Relaxed surfaces of Zr2Ir3Pt3 (P4mm)

Miller indices refer to the conventional cell with roughly a = 4.0 Å, c = 15.9 Å. A slab's termination, or an adsorbate's site, needn't be the most stable one. Unless it was free, the lattice is the bulk crystal's, which may come from another functional.

A (114) slab (30 Ir, 30 Pt and 20 Zr atoms), relaxed in r2SCAN with the first 16 atoms held:
80
Lattice="5.6366 0 0 0 19.533 0 0 0 24.3472" pbc="T T F"
Zr 0 3.057 12.103
Ir 1.409 0.689 12.155
Ir 4.227 0.689 12.155
Pt 2.818 3.131 12.155
Pt 1.409 5.588 12.166
Pt 4.227 5.588 12.166
Pt 0 8.043 12.175
Zr 2.818 8.05 12.18
Pt 1.409 10.521 12.201
Pt 4.227 10.521 12.201
Zr 0 13.023 12.244
Ir 2.818 12.958 12.198
Ir 1.409 15.388 12.19
Ir 4.227 15.388 12.19
Ir 0 17.812 12.177
Zr 2.818 17.803 12.171
Pt 1.388 8.875 7.549
Pt 4.249 8.875 7.549
Zr 2.818 1.511 7.573
Ir 1.448 3.927 7.636
Ir 4.188 3.927 7.636
Zr 0 6.34 7.557
Pt 2.818 6.357 7.555
Pt 0 11.306 7.561
Zr 2.818 11.322 7.61
Pt 1.432 13.822 7.629
Pt 4.204 13.822 7.629
Zr 0 16.247 7.638
Ir 0 1.513 7.705
Ir 2.818 16.218 7.701
Ir 1.398 18.649 7.706
Ir 4.239 18.649 7.706
Zr 0 9.689 9.75
Ir 1.438 2.316 9.849
Ir 4.199 2.316 9.849
Zr 2.818 4.751 9.773
Pt 0 4.78 9.871
Pt 1.401 7.235 9.868
Pt 4.235 7.235 9.868
Pt 2.818 9.68 9.879
Pt 1.412 12.142 9.91
Pt 4.225 12.142 9.91
Ir 0 14.591 9.912
Zr 2.818 14.618 9.897
Ir 1.389 16.992 9.895
Ir 4.247 16.992 9.895
Zr 0 19.425 9.898
Ir 2.818 19.464 9.887
Pt 0 1.496 14.443
Ir 1.402 18.603 14.449
Ir 4.235 18.603 14.449
Zr 2.818 1.447 14.511
Pt 1.411 3.953 14.453
Pt 4.226 3.953 14.453
Pt 2.818 6.403 14.462
Pt 1.402 8.88 14.494
Pt 4.235 8.88 14.494
Ir 0 11.304 14.495
Zr 2.818 11.361 14.519
Ir 1.434 13.776 14.488
Ir 4.203 13.776 14.488
Zr 0 16.193 14.467
Ir 2.818 16.172 14.466
Zr 0 6.408 14.595
Ir 2.818 9.772 16.702
Ir 1.425 12.125 16.675
Ir 4.212 12.125 16.675
Ir 0 14.566 16.661
Ir 1.395 16.946 16.671
Ir 4.241 16.946 16.671
Zr 0 19.328 16.73
Pt 1.433 2.294 16.755
Pt 4.204 2.294 16.755
Pt 0 4.789 16.789
Zr 2.818 4.769 16.751
Pt 1.394 7.225 16.79
Pt 4.243 7.225 16.79
Zr 0 9.75 16.806
Zr 2.818 14.56 16.762
Pt 2.818 19.406 16.75

A (001) slab (6 Ir, 6 Pt and 4 Zr atoms), relaxed in r2SCAN with the first 8 atoms held:
16
Lattice="3.9857 0 0 0 3.9857 0 0 0 28.9222" pbc="T T F"
Ir 1.993 0 11.469
Ir 0 1.993 11.469
Zr 0 0 13.429
Ir 1.993 1.993 13.441
Ir 1.993 0 15.396
Ir 0 1.993 15.396
Zr 0 0 17.3
Pt 1.993 1.993 17.391
Pt 1.993 0 7.609
Pt 0 1.993 7.609
Zr 0 0 9.531
Ir 1.993 1.993 9.512
Pt 1.993 0 19.413
Pt 0 1.993 19.413
Pt 1.993 1.993 21.342
Zr 0 0 21.455

A (113) slab (30 Ir, 30 Pt and 20 Zr atoms), relaxed in r2SCAN with the first 28 atoms held:
80
Lattice="5.6366 0 0 2.8183 18.0538 0 0 0 27.1327" pbc="T T F"
Ir 4.227 17.259 11.511
Ir 7.046 17.259 11.511
Ir 2.818 14.872 11.841
Zr 5.637 14.862 11.835
Ir 4.227 12.47 12.162
Ir 7.046 12.47 12.162
Zr 2.818 10.131 12.518
Ir 5.637 10.06 12.48
Pt 1.409 7.643 12.794
Pt 4.227 7.643 12.794
Pt 2.818 5.182 13.084
Zr 5.637 5.19 13.088
Pt 1.409 2.746 13.388
Pt 4.227 2.746 13.388
Zr 2.818 0.228 13.648
Pt 5.637 0.308 13.691
Ir 4.227 15.939 14.001
Ir 7.046 15.939 14.001
Zr 2.818 13.542 14.326
Ir 5.637 13.553 14.331
Ir 4.227 11.15 14.652
Ir 7.046 11.15 14.652
Ir 2.818 8.741 14.97
Zr 5.637 8.811 15.008
Pt 1.409 6.323 15.284
Pt 4.227 6.323 15.284
Zr 2.818 3.87 15.579
Pt 5.637 3.862 15.574
Zr 2.818 12.662 7.648
Ir 5.636 12.608 7.68
Pt 4.242 10.294 7.841
Pt 7.032 10.294 7.842
Pt 2.818 7.824 8.082
Zr 5.637 7.823 8.142
Pt 1.432 5.405 8.388
Pt 4.204 5.405 8.388
Zr 2.819 2.896 8.714
Pt 5.637 2.923 8.705
Ir 1.367 0.526 9.089
Ir 4.27 0.526 9.089
Zr 2.818 16.173 9.377
Ir 5.637 16.205 9.474
Ir 4.24 13.814 9.649
Ir 7.033 13.814 9.649
Ir 2.818 11.388 9.998
Zr 5.636 11.402 10.008
Pt 1.408 8.948 10.324
Pt 4.229 8.947 10.324
Zr 2.818 6.499 10.463
Pt 5.636 6.508 10.603
Pt 1.415 4.081 10.896
Pt 4.222 4.081 10.896
Zr 5.637 1.596 11.104
Pt 2.818 1.653 11.209
Pt 1.405 1.417 15.859
Pt 4.231 1.417 15.859
Zr 2.818 16.996 16.233
Pt 5.637 17.034 16.171
Ir 4.237 14.634 16.479
Ir 7.036 14.634 16.479
Ir 2.818 12.227 16.789
Zr 5.637 12.252 16.788
Ir 4.201 9.834 17.113
Ir 7.072 9.834 17.113
Zr 2.818 7.407 17.524
Ir 5.637 7.389 17.466
Pt 1.424 4.924 17.751
Pt 4.212 4.923 17.751
Pt 2.818 2.546 18.022
Zr 5.637 2.499 18.04
Pt 1.385 0.069 18.355
Pt 4.251 0.068 18.354
Zr 5.636 15.647 18.649
Pt 2.818 15.729 18.663
Ir 4.23 13.282 18.892
Ir 7.043 13.282 18.891
Zr 2.818 10.939 19.245
Ir 5.636 10.983 19.173
Ir 1.372 8.64 19.455
Ir 4.264 8.64 19.454

A (112) slab (24 Ir, 24 Pt and 16 Zr atoms), relaxed in r2SCAN with the first 25 atoms held:
64
Lattice="5.6366 0 0 0 16.9182 0 0 0 26.2684" pbc="T T F"
Pt 0 8.347 11.473
Zr 2.818 8.355 11.476
Zr 0 16.798 11.47
Ir 2.818 16.81 11.474
Pt 1.409 5.982 12.132
Pt 4.227 5.982 12.132
Ir 1.409 14.48 12.145
Ir 4.227 14.48 12.145
Zr 0 3.53 12.76
Pt 2.818 3.615 12.79
Ir 0 12.144 12.815
Zr 2.818 12.219 12.841
Ir 1.409 1.265 13.454
Ir 4.227 1.265 13.454
Pt 1.409 9.799 13.481
Pt 4.227 9.799 13.481
Zr 0 7.416 14.133
Pt 2.818 7.408 14.13
Ir 0 15.871 14.131
Zr 2.818 15.859 14.127
Pt 1.409 5.043 14.789
Pt 4.227 5.043 14.789
Ir 1.409 13.541 14.803
Ir 4.227 13.541 14.803
Zr 2.818 2.591 15.417
Ir 0 13.948 7.693
Zr 2.818 13.982 7.656
Pt 1.394 11.679 8.191
Pt 4.243 11.679 8.191
Zr 0 9.297 8.85
Pt 2.818 9.28 8.843
Zr 2.818 0.765 8.946
Ir 0 0.751 8.986
Pt 1.441 6.969 9.49
Pt 4.196 6.969 9.49
Ir 1.407 15.419 9.467
Ir 4.229 15.419 9.467
Zr 2.818 4.551 10.139
Pt 0 4.558 10.168
Zr 0 13.084 10.17
Ir 2.818 13.083 10.168
Ir 1.414 2.244 10.724
Ir 4.223 2.244 10.724
Pt 1.405 10.722 10.843
Pt 4.231 10.722 10.843
Pt 0 2.667 15.433
Zr 0 11.216 15.525
Ir 2.818 11.17 15.489
Ir 1.398 0.311 16.078
Ir 4.239 0.311 16.078
Pt 1.39 8.781 16.124
Pt 4.246 8.781 16.124
Ir 2.818 14.935 16.739
Zr 2.818 6.441 16.774
Pt 0 6.471 16.752
Zr 0 14.911 16.806
Ir 1.444 12.649 17.297
Ir 4.193 12.649 17.297
Pt 1.441 4.07 17.406
Pt 4.195 4.07 17.406
Zr 0 1.682 18.067
Pt 2.818 1.8 18.063
Ir 1.396 16.41 18.587
Ir 4.24 16.41 18.587
